Relaxed point defects in TiN4O12 (P21/c)

Each is one defect in a periodic cell, named by the atoms that it adds and removes. Nearby atoms may have rearranged, and its site needn't be the most stable one. Unless it was free, the lattice is the bulk crystal's, which may come from another functional.

As in place of one Ti atom (AsN32O96Ti7, atomic moments summing to 0.9 μB), loosely relaxed in r2SCAN+rVV10:
136
Lattice="-5.7392 0 8.2086 -9.4718 0 -8.2871 0 -13.2315 0" pbc="T T T"
O -9.735 -3.149 -6.907
O -10.109 -11.578 -6.824
O -8.169 -0.201 -6.241
N -10.988 -5.947 -5.999
N -7.545 -0.856 -5.455
O -11.376 -12.669 -5.35
O -6.7 -3.77 -5.185
O -9.248 -9.14 -5.051
O -10.943 -6.711 -5.081
O -8.298 -5.244 -4.781
N -5.482 -9.981 -4.663
O -6.559 -9.458 -4.72
O -11.954 -2.362 -4.581
N -7.598 -4.339 -4.421
O -8.074 -1.412 -4.393
As -10.938 -11.065 -4.323
N -9.406 -8.87 -3.872
O -8.878 -11.877 -3.809
O -5.125 -10.839 -3.768
Ti -6.291 -2.288 -3.807
N -11.593 -3.215 -3.685
O -10.509 -3.723 -3.619
O -7.639 -3.784 -3.258
O -10.439 -9.551 -3.213
O -8.805 -8.089 -3.165
O -6.118 -6.482 -3.227
O -5.614 -0.499 -3.025
O -12.567 -3.47 -2.852
N -9.458 -12.431 -2.825
O -10.785 -12.188 -2.8
O -3.173 -12.129 -2.755
O -4.949 -3.5 -2.796
O -13.05 -8.381 -2.375
O -5.45 -8.386 -2.332
N -6.086 -7.256 -2.316
O -11.066 -6.388 -2.161
O -3.449 -6.418 -2.118
O -8.945 -13.107 -1.981
O -6.885 -1.785 -1.875
N -13.858 -0.656 -1.917
N -6.233 -0.665 -1.89
O -7.355 -10.142 -1.382
N -10.437 -5.755 -1.361
O -9.176 -5.516 -1.435
N -2.83 -5.776 -1.316
O -14.311 -7.078 -1.24
O -6.68 -7.078 -1.17
O -9.599 -2.856 -1.069
O -13.827 -13.119 -1.003
O -6.209 -13.115 -0.984
O -12.331 -10.392 -0.974
O -4.688 -10.385 -0.956
O -1.986 -2.866 -1.031
O -9.431 -10.351 -0.658
O -11.211 -1.399 -0.67
O -3.603 -1.409 -0.653
O -1.867 -10.236 -0.619
N -8.341 -9.856 -0.575
N -0.766 -9.772 -0.53
O -14.853 -4.201 -0.462
Ti -13.647 -8.86 -0.434
Ti -6.031 -8.883 -0.399
O -7.233 -4.198 -0.419
O -10.969 -5.208 -0.295
O -3.366 -5.223 -0.257
N -10.504 -2.299 -0.308
N -2.902 -2.309 -0.282
N -12.361 -10.917 0.204
N -4.713 -10.93 0.211
O -11.844 -8.032 0.154
O -4.242 -8.025 0.201
O -7.992 -8.991 0.316
Ti -1.596 -4.353 0.346
Ti -9.189 -4.347 0.307
O -0.386 -8.951 0.388
N -14.502 -3.368 0.457
N -6.891 -3.351 0.491
O -13.424 -2.846 0.533
O -11.658 -11.817 0.573
O -4.009 -11.836 0.565
O -5.815 -2.827 0.569
O -10.549 -2.854 0.854
O -2.959 -2.866 0.877
O -8.996 -0.131 0.888
O -5.595 -10.355 0.989
O -13.243 -10.327 0.965
O -1.454 -0.331 0.987
O -8.491 -6.123 1.092
N -12.366 -7.451 1.206
O -0.894 -6.113 1.154
O -6.032 -7.712 1.341
O -13.635 -7.643 1.265
N -4.769 -7.481 1.269
O -7.869 -3.119 1.328
N -1.283 -12.594 1.688
N -8.966 -12.582 1.794
O -8.321 -11.459 1.773
O -11.73 -6.829 2.009
O -6.306 -0.174 1.993
O -4.14 -6.855 2.076
N -9.112 -5.963 2.227
O -9.779 -4.852 2.237
O -2.193 -4.842 2.282
O -10.25 -9.74 2.703
O -2.832 -9.724 2.689
O -12.027 -1.108 2.667
O -4.42 -1.057 2.712
N -5.682 -0.824 2.784
O -9.574 -12.754 2.934
O -4.821 -3.728 3.044
O -9.076 -6.739 3.135
O -7.578 -9.448 3.158
O -6.416 -5.211 3.417
N -3.705 -9.999 3.56
O -4.819 -9.563 3.621
Ti -8.911 -10.957 3.711
O -10.079 -2.411 3.667
N -5.722 -4.308 3.793
O -6.216 -1.393 3.836
O -7.12 -11.806 4.317
N -7.627 -8.894 4.321
Ti -4.437 -2.253 4.429
O -3.273 -10.881 4.499
O -8.633 -3.763 4.641
N -9.717 -3.255 4.573
O -6.927 -7.99 4.686
O -4.26 -6.494 4.994
O -5.773 -3.768 4.962
O -8.529 -9.46 5.079
O -3.766 -0.477 5.235
N -7.65 -12.357 5.382
N -4.229 -7.26 5.911
O -7.02 -12.989 6.184
O -5.039 -1.773 6.368
O -5.534 -10.049 6.846
O -7.309 -5.533 6.828

As in place of one Ti atom (AsN32O96Ti7, charge +1), loosely relaxed in HSE06:
136
Lattice="-5.7392 0 8.2086 -9.4718 0 -8.2871 0 -13.2315 0" pbc="T T T"
O -9.69 -3.112 -6.978
N -10.82 -12.401 -6.307
O -8.178 -0.152 -6.205
O -10.229 -11.279 -6.123
N -10.975 -5.937 -6.044
N -7.555 -0.834 -5.449
O -11.513 -12.712 -5.2
O -9.188 -9.096 -5.151
O -6.722 -3.77 -5.2
O -10.948 -6.699 -5.132
O -8.257 -5.267 -4.753
O -6.562 -9.536 -4.686
N -5.477 -10.022 -4.623
O -11.979 -2.389 -4.581
N -7.579 -4.348 -4.423
O -8.071 -1.375 -4.394
As -11.066 -11.173 -4.257
N -9.421 -8.904 -4.006
O -9.232 -11.905 -3.891
Ti -6.295 -2.292 -3.841
O -5.11 -10.862 -3.737
N -11.607 -3.227 -3.689
O -10.514 -3.687 -3.61
O -10.579 -9.681 -3.464
O -7.61 -3.785 -3.278
O -8.964 -8.212 -3.163
O -6.112 -6.558 -3.201
O -5.621 -0.511 -3.05
O -12.572 -3.511 -2.881
N -9.641 -12.429 -2.779
O -4.945 -3.461 -2.833
O -10.926 -12.206 -2.655
O -3.162 -12.134 -2.746
O -13.039 -8.39 -2.378
O -5.41 -8.409 -2.276
N -6.072 -7.309 -2.286
O -11.022 -6.382 -2.163
O -3.422 -6.39 -2.101
O -8.984 -13.012 -2.002
O -6.895 -1.773 -1.929
N -13.874 -0.717 -1.946
N -6.24 -0.671 -1.933
O -7.341 -10.125 -1.381
N -10.403 -5.743 -1.371
O -9.155 -5.509 -1.444
O -14.264 -7.059 -1.281
N -2.805 -5.749 -1.314
O -6.691 -7.141 -1.168
O -9.551 -2.84 -1.077
O -13.843 -13.186 -1.036
O -6.219 -13.131 -1.03
O -12.326 -10.353 -0.953
O -1.966 -2.856 -1.048
O -4.694 -10.414 -0.904
O -9.417 -10.293 -0.72
O -11.127 -1.38 -0.665
N -8.32 -9.841 -0.592
O -3.496 -1.349 -0.621
O -1.776 -10.325 -0.486
N -0.713 -9.787 -0.481
O -14.827 -4.233 -0.468
Ti -6.014 -8.906 -0.37
Ti -13.621 -8.813 -0.446
O -7.216 -4.231 -0.45
O -10.928 -5.194 -0.326
O -3.327 -5.202 -0.263
N -10.435 -2.286 -0.318
N -2.823 -2.271 -0.282
N -4.73 -10.96 0.245
N -12.393 -10.898 0.201
O -11.823 -8.026 0.156
O -4.25 -8.045 0.236
O -7.972 -9.028 0.322
Ti -9.148 -4.344 0.278
Ti -1.557 -4.336 0.32
O -0.346 -8.918 0.378
N -14.466 -3.382 0.412
N -6.848 -3.392 0.439
O -13.387 -2.887 0.475
O -5.768 -2.898 0.5
O -4.038 -11.865 0.596
O -11.714 -11.803 0.568
O -10.48 -2.844 0.825
O -13.284 -10.317 0.931
O -2.861 -2.819 0.87
O -8.997 -0.075 0.906
O -1.324 -13.076 1.025
O -5.601 -10.389 1.009
O -8.489 -6.122 1.067
O -0.891 -6.113 1.126
O -13.601 -7.606 1.228
N -12.338 -7.437 1.187
O -6.031 -7.743 1.349
N -4.782 -7.505 1.285
O -7.805 -3.136 1.269
N -8.966 -12.553 1.822
O -8.325 -11.442 1.824
O -11.709 -6.83 1.989
O -6.297 -0.219 1.995
O -4.167 -6.879 2.088
N -9.095 -5.949 2.191
O -9.738 -4.838 2.191
O -2.151 -4.833 2.242
O -12.064 -1.115 2.641
O -4.44 -1.121 2.709
O -2.835 -10.074 2.836
O -10.263 -9.756 2.76
N -5.691 -0.875 2.779
O -9.57 -12.734 2.944
O -4.85 -3.786 3.039
O -9.068 -6.709 3.101
O -7.607 -9.451 3.203
O -6.418 -5.261 3.44
O -10.109 -2.393 3.636
Ti -8.91 -10.963 3.748
N -3.782 -10.205 3.696
O -4.843 -9.703 3.653
N -5.729 -4.361 3.794
O -6.22 -1.434 3.816
O -7.131 -11.822 4.338
N -7.636 -8.908 4.359
Ti -4.454 -2.319 4.405
N -9.728 -3.209 4.542
O -8.641 -3.683 4.615
O -3.381 -11.001 4.666
O -6.939 -8.009 4.707
O -5.764 -3.814 4.947
O -4.214 -6.53 4.959
O -8.501 -9.486 5.122
O -3.781 -0.543 5.223
N -7.653 -12.366 5.389
N -4.196 -7.265 5.887
O -7.029 -12.996 6.183
O -5.054 -1.816 6.331
O -7.296 -5.508 6.819
O -5.519 -10.029 6.872

As in place of one Ti atom (AsN32O96Ti7, atomic moments summing to 0.9 μB), relaxed in HSE06:
136
Lattice="-5.7392 0 8.2086 -9.4718 0 -8.2871 0 -13.2315 0" pbc="T T T"
O -9.717 -3.161 -6.936
O -10.126 -11.57 -6.813
O -8.14 -0.206 -6.226
N -10.995 -5.932 -6.036
N -7.528 -0.866 -5.449
O -11.347 -12.654 -5.348
O -6.69 -3.787 -5.173
O -10.959 -6.681 -5.118
O -9.266 -9.138 -5.033
O -8.262 -5.252 -4.753
N -5.482 -10.003 -4.652
O -6.557 -9.499 -4.711
O -11.961 -2.355 -4.582
N -7.57 -4.348 -4.41
O -8.054 -1.414 -4.401
As -10.916 -11.056 -4.341
N -9.441 -8.877 -3.862
O -8.888 -11.862 -3.787
O -5.12 -10.845 -3.764
Ti -6.285 -2.295 -3.818
N -11.589 -3.192 -3.693
O -10.504 -3.675 -3.628
O -7.607 -3.788 -3.264
O -10.456 -9.552 -3.238
O -8.845 -8.105 -3.157
O -6.106 -6.517 -3.186
O -5.623 -0.512 -3.028
O -12.546 -3.458 -2.867
N -9.482 -12.409 -2.823
O -10.788 -12.165 -2.815
O -3.184 -12.107 -2.752
O -4.935 -3.489 -2.815
O -13.047 -8.381 -2.339
O -5.46 -8.398 -2.285
N -6.086 -7.278 -2.278
O -11.03 -6.37 -2.166
O -3.414 -6.411 -2.123
O -8.992 -13.084 -1.979
O -6.884 -1.788 -1.907
N -13.867 -0.669 -1.938
N -6.241 -0.678 -1.91
N -10.415 -5.739 -1.369
O -9.167 -5.494 -1.438
O -7.365 -10.138 -1.345
N -2.809 -5.767 -1.328
O -14.299 -7.085 -1.232
O -6.681 -7.098 -1.151
O -9.587 -2.839 -1.072
O -13.846 -13.145 -1.024
O -6.226 -13.141 -1.006
O -12.36 -10.388 -0.959
O -1.974 -2.853 -1.041
O -4.724 -10.387 -0.923
O -11.179 -1.394 -0.659
O -3.57 -1.406 -0.654
O -9.431 -10.316 -0.648
O -1.862 -10.182 -0.617
N -8.343 -9.843 -0.559
N -0.764 -9.739 -0.527
O -14.853 -4.21 -0.468
Ti -13.647 -8.857 -0.42
Ti -6.044 -8.891 -0.372
O -7.237 -4.205 -0.424
O -10.944 -5.202 -0.317
O -3.345 -5.221 -0.285
N -10.476 -2.29 -0.313
N -2.875 -2.302 -0.297
N -12.39 -10.921 0.201
N -4.75 -10.938 0.227
O -11.857 -8.026 0.167
O -4.273 -8.025 0.223
O -7.991 -8.989 0.322
Ti -9.179 -4.335 0.285
Ti -1.584 -4.344 0.322
O -0.375 -8.939 0.388
N -14.495 -3.391 0.443
N -6.886 -3.369 0.475
O -13.418 -2.894 0.523
O -11.703 -11.825 0.556
O -4.057 -11.844 0.566
O -5.81 -2.869 0.553
O -2.93 -2.863 0.847
O -10.512 -2.848 0.833
O -8.983 -0.105 0.921
O -5.615 -10.366 0.998
O -13.251 -10.33 0.958
O -1.436 -0.32 1.019
O -8.501 -6.108 1.076
O -0.905 -6.104 1.134
N -12.376 -7.456 1.206
O -13.63 -7.658 1.268
N -4.799 -7.488 1.275
O -7.852 -3.124 1.296
O -6.046 -7.731 1.351
N -1.28 -12.589 1.713
N -8.963 -12.569 1.825
O -8.327 -11.455 1.817
O -11.751 -6.831 2
O -6.281 -0.191 1.997
O -4.182 -6.855 2.071
N -9.117 -5.944 2.195
O -9.77 -4.84 2.196
O -2.188 -4.835 2.237
O -10.264 -9.757 2.724
O -2.833 -9.736 2.699
O -12.024 -1.127 2.674
O -4.421 -1.08 2.717
N -5.671 -0.841 2.783
O -9.572 -12.739 2.947
O -9.09 -6.707 3.102
O -4.819 -3.746 3.057
O -7.607 -9.455 3.174
O -6.387 -5.221 3.45
N -3.69 -10.03 3.564
O -4.804 -9.623 3.631
Ti -8.923 -10.951 3.73
O -10.088 -2.403 3.67
N -5.7 -4.319 3.808
O -6.202 -1.402 3.82
O -7.148 -11.805 4.337
N -7.657 -8.889 4.317
Ti -4.429 -2.265 4.422
O -3.247 -10.894 4.481
O -8.636 -3.724 4.63
N -9.718 -3.235 4.564
O -6.965 -7.986 4.663
O -4.241 -6.519 5.02
O -5.745 -3.773 4.96
O -8.545 -9.445 5.071
O -3.777 -0.49 5.232
N -7.675 -12.348 5.386
N -4.217 -7.271 5.937
O -7.061 -12.984 6.181
O -5.037 -1.778 6.338
O -7.301 -5.518 6.819
O -5.547 -10.015 6.858

As in place of one Ti atom (AsN32O96Ti7, charge -1), loosely relaxed in HSE06:
136
Lattice="-5.7392 0 8.2086 -9.4718 0 -8.2871 0 -13.2315 0" pbc="T T T"
O -10.206 -11.764 -7.199
O -9.743 -3.243 -6.884
O -8.135 -0.194 -6.21
O -11.287 -12.69 -5.551
N -7.532 -0.866 -5.442
O -11.052 -6.669 -5.107
O -6.664 -3.803 -5.146
O -6.547 -9.539 -4.776
N -5.47 -10.028 -4.688
O -9.097 -8.618 -4.67
O -8.249 -5.26 -4.743
As -10.649 -10.941 -4.619
O -11.96 -2.342 -4.597
N -7.56 -4.355 -4.396
O -8.063 -1.441 -4.411
O -5.107 -10.84 -3.771
Ti -6.298 -2.286 -3.806
O -8.503 -11.864 -3.683
O -10.491 -3.657 -3.657
N -11.575 -3.171 -3.709
N -9.36 -8.73 -3.483
O -7.618 -3.781 -3.258
O -6.13 -6.489 -3.157
O -10.582 -12.138 -3.113
O -10.351 -9.516 -3.132
O -5.638 -0.509 -3.013
N -9.304 -12.403 -2.908
O -12.521 -3.428 -2.865
O -4.946 -3.492 -2.804
O -3.19 -12.095 -2.736
O -8.766 -8.159 -2.574
O -13.043 -8.396 -2.342
O -5.596 -8.424 -2.303
N -6.12 -7.252 -2.248
O -11.03 -6.343 -2.186
O -3.418 -6.454 -2.136
O -9.027 -13.14 -1.999
O -6.893 -1.793 -1.897
N -13.848 -0.651 -1.932
N -6.258 -0.679 -1.896
N -10.418 -5.723 -1.38
O -9.175 -5.458 -1.444
N -2.829 -5.794 -1.341
O -7.362 -10.272 -1.236
O -14.307 -7.099 -1.244
O -6.608 -7.022 -1.087
O -9.622 -2.83 -1.067
O -13.827 -13.132 -1.017
O -6.242 -13.149 -0.99
O -12.399 -10.435 -0.974
O -1.982 -2.861 -1.041
O -4.749 -10.372 -0.928
O -3.609 -1.438 -0.701
O -9.436 -10.421 -0.56
O -1.942 -10.009 -0.626
O -11.224 -1.398 -0.643
N -8.362 -9.921 -0.507
N -0.815 -9.655 -0.518
O -14.892 -4.213 -0.466
Ti -13.662 -8.88 -0.428
Ti -6.096 -8.901 -0.367
O -7.258 -4.176 -0.417
O -10.949 -5.21 -0.314
O -3.384 -5.236 -0.318
N -10.51 -2.285 -0.305
N -2.913 -2.325 -0.324
N -12.423 -10.947 0.193
N -4.766 -10.932 0.219
O -11.852 -8.053 0.151
O -4.323 -8.015 0.217
O -8.036 -8.977 0.298
Ti -1.628 -4.355 0.321
Ti -9.199 -4.322 0.285
O -0.366 -8.924 0.427
O -4.081 -11.85 0.54
N -14.53 -3.435 0.479
N -6.912 -3.348 0.489
O -11.736 -11.848 0.558
O -13.449 -2.944 0.574
O -5.837 -2.847 0.573
O -2.999 -2.894 0.813
O -10.533 -2.846 0.843
O -8.988 -0.132 0.938
O -5.619 -10.361 1.002
O -13.277 -10.345 0.953
O -1.377 -0.594 0.951
O -8.508 -6.092 1.072
O -0.974 -6.113 1.144
O -13.623 -7.665 1.249
N -12.368 -7.476 1.186
N -4.845 -7.48 1.268
O -7.879 -3.113 1.311
O -6.084 -7.758 1.368
N -1.293 -12.765 1.535
N -8.959 -12.592 1.839
O -8.302 -11.493 1.832
O -11.738 -6.848 1.977
O -4.239 -6.811 2.042
O -6.293 -0.197 2.006
N -9.126 -5.937 2.19
O -9.784 -4.837 2.198
O -2.254 -4.823 2.225
N -1.601 -5.929 2.258
O -2.929 -9.558 2.522
O -10.242 -9.798 2.692
O -12.024 -1.123 2.692
O -4.424 -1.069 2.72
N -5.672 -0.835 2.794
O -9.58 -12.749 2.957
O -9.095 -6.705 3.094
O -4.832 -3.723 3.067
O -7.588 -9.478 3.164
N -3.61 -9.996 3.457
O -6.403 -5.191 3.479
Ti -8.911 -10.961 3.734
O -4.756 -9.729 3.699
O -10.092 -2.398 3.688
N -5.703 -4.294 3.829
O -6.197 -1.388 3.84
O -2.993 -10.85 4.264
N -7.654 -8.885 4.291
O -7.148 -11.817 4.357
Ti -4.417 -2.238 4.435
O -6.967 -7.976 4.629
O -8.649 -3.732 4.641
N -9.729 -3.237 4.577
O -8.561 -9.419 5.041
O -4.242 -6.541 5.009
O -5.728 -3.753 4.984
O -3.77 -0.464 5.232
N -7.681 -12.348 5.41
N -4.217 -7.292 5.928
O -7.076 -12.986 6.208
O -5.009 -1.769 6.347
O -5.619 -9.955 6.848
O -7.32 -5.541 6.821

Sb in place of one Ti atom (N32O96SbTi7, charge +1), loosely relaxed in r2SCAN+rVV10:
136
Lattice="-5.7392 0 8.2086 -9.4718 0 -8.2871 0 -13.2315 0" pbc="T T T"
O -9.714 -3.121 -6.951
O -7.904 -7.713 -6.897
O -10.176 -11.472 -6.475
O -8.193 -0.182 -6.228
N -10.979 -5.974 -6.026
N -7.558 -0.841 -5.446
O -11.467 -12.751 -5.291
O -6.728 -3.746 -5.201
O -9.4 -9.427 -5.069
O -10.953 -6.754 -5.115
O -8.311 -5.232 -4.788
O -6.58 -9.503 -4.713
N -5.49 -10.007 -4.645
O -11.96 -2.383 -4.576
Sb -10.776 -10.953 -4.488
N -7.612 -4.325 -4.43
O -8.079 -1.378 -4.373
O -8.987 -11.832 -3.89
N -9.458 -8.839 -3.91
Ti -6.289 -2.288 -3.814
O -5.129 -10.849 -3.741
N -11.601 -3.236 -3.675
O -10.516 -3.741 -3.607
O -8.794 -7.926 -3.548
O -7.639 -3.781 -3.262
O -6.118 -6.498 -3.221
O -10.384 -9.428 -3.137
O -5.607 -0.5 -3.034
N -9.511 -12.402 -2.792
O -12.577 -3.491 -2.845
O -4.955 -3.497 -2.811
O -10.782 -12.152 -2.709
O -3.173 -12.151 -2.746
O -13.054 -8.375 -2.372
O -5.424 -8.387 -2.314
N -6.085 -7.272 -2.311
O -11.049 -6.431 -2.146
O -3.446 -6.418 -2.116
O -8.869 -13.035 -2.023
O -6.874 -1.779 -1.876
N -13.858 -0.653 -1.921
N -6.214 -0.664 -1.892
O -7.376 -10.082 -1.409
N -10.428 -5.773 -1.355
O -9.168 -5.536 -1.431
N -2.819 -5.777 -1.32
O -14.305 -7.082 -1.209
O -6.711 -7.11 -1.177
O -9.568 -2.862 -1.077
O -13.831 -13.106 -1.011
O -6.18 -13.115 -0.985
O -12.291 -10.369 -0.987
O -1.988 -2.881 -1.05
O -4.686 -10.396 -0.924
O -11.164 -1.384 -0.688
O -9.426 -10.358 -0.632
O -1.807 -10.372 -0.602
N -8.339 -9.849 -0.555
O -3.576 -1.398 -0.64
N -0.729 -9.849 -0.537
O -14.827 -4.227 -0.472
Ti -13.631 -8.865 -0.43
Ti -6.024 -8.878 -0.385
O -7.223 -4.226 -0.425
O -10.963 -5.21 -0.304
O -3.348 -5.224 -0.256
N -10.472 -2.296 -0.321
N -2.88 -2.309 -0.285
N -12.344 -10.941 0.171
N -4.712 -10.925 0.247
O -11.85 -8.025 0.176
O -4.242 -8.027 0.216
Ti -9.174 -4.353 0.302
Ti -1.568 -4.358 0.331
O -7.978 -9.022 0.359
O -0.37 -9.026 0.391
N -14.475 -3.369 0.424
O -11.645 -11.847 0.525
N -6.868 -3.378 0.48
O -13.397 -2.849 0.49
O -3.992 -11.812 0.624
O -5.787 -2.866 0.553
O -10.529 -2.85 0.838
O -13.252 -10.383 0.926
O -2.916 -2.858 0.881
O -1.41 -0.155 0.945
O -9.002 -0.116 0.888
O -5.609 -10.354 1.008
O -8.501 -6.137 1.088
O -0.891 -6.146 1.129
N -12.379 -7.474 1.241
O -6.038 -7.694 1.341
N -4.775 -7.467 1.274
O -7.846 -3.134 1.315
N -8.97 -12.576 1.802
N -1.367 -12.601 1.827
O -8.316 -11.457 1.797
O -11.756 -6.837 2.04
O -6.313 -0.191 1.989
O -4.147 -6.838 2.08
N -9.118 -5.969 2.225
O -9.777 -4.854 2.231
O -2.157 -4.857 2.276
O -10.264 -9.755 2.723
O -12.048 -1.101 2.653
O -4.429 -1.081 2.71
O -2.658 -9.744 2.767
N -5.693 -0.841 2.783
O -9.586 -12.748 2.937
O -9.083 -6.743 3.136
O -4.838 -3.753 3.059
O -7.57 -9.463 3.191
O -4.735 -9.478 3.518
O -6.434 -5.232 3.454
N -3.668 -9.986 3.611
O -10.089 -2.407 3.65
Ti -8.912 -10.97 3.732
N -5.74 -4.325 3.817
O -6.224 -1.403 3.838
O -7.122 -11.818 4.331
N -7.619 -8.912 4.357
Ti -4.444 -2.273 4.431
O -3.305 -10.836 4.53
O -8.638 -3.754 4.623
N -9.722 -3.249 4.555
O -6.91 -8.018 4.727
O -4.268 -6.476 5.025
O -5.787 -3.77 4.979
O -8.526 -9.477 5.108
O -3.761 -0.483 5.233
N -7.65 -12.378 5.391
N -4.233 -7.248 5.935
O -7.019 -13.011 6.191
O -5.041 -1.767 6.37
O -5.506 -10.061 6.816
O -7.297 -5.537 6.813

Sb in place of one Ti atom (N32O96SbTi7, charge -1), loosely relaxed in r2SCAN+rVV10:
136
Lattice="-5.7392 0 8.2086 -9.4718 0 -8.2871 0 -13.2315 0" pbc="T T T"
N -8.81 -3.434 -7.689
O -9.772 -3.274 -6.825
O -8.138 -0.127 -6.192
O -11.206 -12.759 -5.656
N -7.539 -0.824 -5.425
O -11.103 -6.734 -5.056
O -6.688 -3.785 -5.137
Sb -10.464 -10.821 -4.822
O -6.574 -9.582 -4.804
O -8.298 -5.25 -4.751
N -5.481 -10.058 -4.703
O -11.961 -2.369 -4.574
O -8.962 -8.409 -4.509
N -7.607 -4.34 -4.389
O -8.088 -1.418 -4.396
O -5.109 -10.861 -3.765
Ti -6.316 -2.277 -3.779
O -8.447 -11.827 -3.682
N -11.593 -3.213 -3.675
O -10.51 -3.724 -3.615
N -9.301 -8.592 -3.332
O -7.676 -3.763 -3.237
O -10.537 -12.148 -3.108
O -10.32 -9.403 -3.096
O -6.182 -6.452 -3.148
O -5.624 -0.505 -2.992
N -9.266 -12.394 -2.895
O -12.558 -3.463 -2.826
O -4.991 -3.517 -2.762
O -3.167 -12.101 -2.723
O -13.038 -8.388 -2.403
O -8.754 -8.062 -2.357
O -5.658 -8.424 -2.316
N -6.149 -7.222 -2.232
O -11.069 -6.334 -2.174
O -3.456 -6.496 -2.114
O -8.94 -13.127 -1.984
N -13.844 -0.656 -1.881
N -6.241 -0.669 -1.854
O -6.902 -1.784 -1.848
N -10.45 -5.715 -1.356
O -1.59 -5.595 -1.361
O -9.198 -5.437 -1.427
N -2.852 -5.839 -1.312
O -7.352 -10.311 -1.217
O -14.313 -7.114 -1.246
O -13.81 -13.134 -0.956
O -12.36 -10.461 -1.031
O -4.716 -10.352 -0.964
O -6.575 -6.981 -1.036
O -2.004 -2.916 -1.025
O -9.66 -2.82 -1.027
O -6.194 -13.133 -0.94
O -1.948 -10.048 -0.673
O -3.638 -1.468 -0.692
O -9.452 -10.441 -0.551
N -0.813 -9.689 -0.562
O -11.287 -1.385 -0.599
N -8.364 -9.947 -0.488
Ti -13.642 -8.905 -0.471
Ti -6.096 -8.904 -0.361
O -14.897 -4.231 -0.435
O -7.277 -4.138 -0.388
O -3.407 -5.271 -0.273
O -10.987 -5.213 -0.268
N -2.943 -2.364 -0.303
N -10.564 -2.276 -0.255
N -12.387 -10.979 0.147
O -11.818 -8.083 0.108
N -4.7 -10.92 0.192
O -4.312 -8.021 0.222
O -8.033 -8.993 0.327
Ti -9.228 -4.315 0.329
O -0.356 -8.983 0.418
Ti -1.64 -4.396 0.361
O -11.685 -11.874 0.528
O -3.978 -11.827 0.504
N -6.938 -3.31 0.539
O -13.478 -2.898 0.607
O -5.865 -2.78 0.624
O -1.296 -0.719 0.846
O -0.74 -11.84 0.91
O -13.27 -10.382 0.909
O -3.032 -2.926 0.851
O -10.589 -2.846 0.903
O -8.978 -0.157 0.917
O -5.565 -10.368 1
O -8.507 -6.095 1.089
O -13.6 -7.707 1.241
N -12.331 -7.517 1.169
O -1.003 -6.175 1.18
N -4.841 -7.482 1.286
N -1.247 -12.866 1.408
O -6.089 -7.77 1.394
O -7.915 -3.106 1.383
N -8.941 -12.608 1.824
O -8.284 -11.494 1.808
O -11.687 -6.899 1.971
O -6.285 -0.155 2.021
O -4.232 -6.799 2.063
N -9.129 -5.961 2.225
N -1.632 -5.979 2.308
O -9.81 -4.86 2.253
O -2.272 -4.85 2.284
O -2.904 -9.509 2.453
O -10.241 -9.815 2.667
O -12.021 -1.09 2.708
O -4.406 -1.048 2.744
N -5.665 -0.806 2.815
O -9.556 -12.771 2.962
O -7.566 -9.477 3.145
O -9.082 -6.75 3.124
O -4.848 -3.714 3.07
N -3.618 -9.933 3.411
O -6.454 -5.184 3.451
O -4.762 -9.59 3.626
Ti -8.899 -10.968 3.727
O -10.097 -2.426 3.713
N -5.746 -4.29 3.825
O -6.207 -1.371 3.868
O -3.032 -10.808 4.204
O -7.113 -11.798 4.347
N -7.635 -8.884 4.287
Ti -4.431 -2.243 4.466
O -6.942 -7.972 4.638
N -9.754 -3.282 4.613
O -8.678 -3.809 4.682
O -8.561 -9.42 5.041
O -4.28 -6.502 4.991
O -5.781 -3.754 4.996
O -3.764 -0.465 5.267
N -7.643 -12.337 5.417
N -4.231 -7.281 5.898
O -7.019 -12.965 6.224
O -5.02 -1.781 6.398
O -5.614 -9.965 6.776
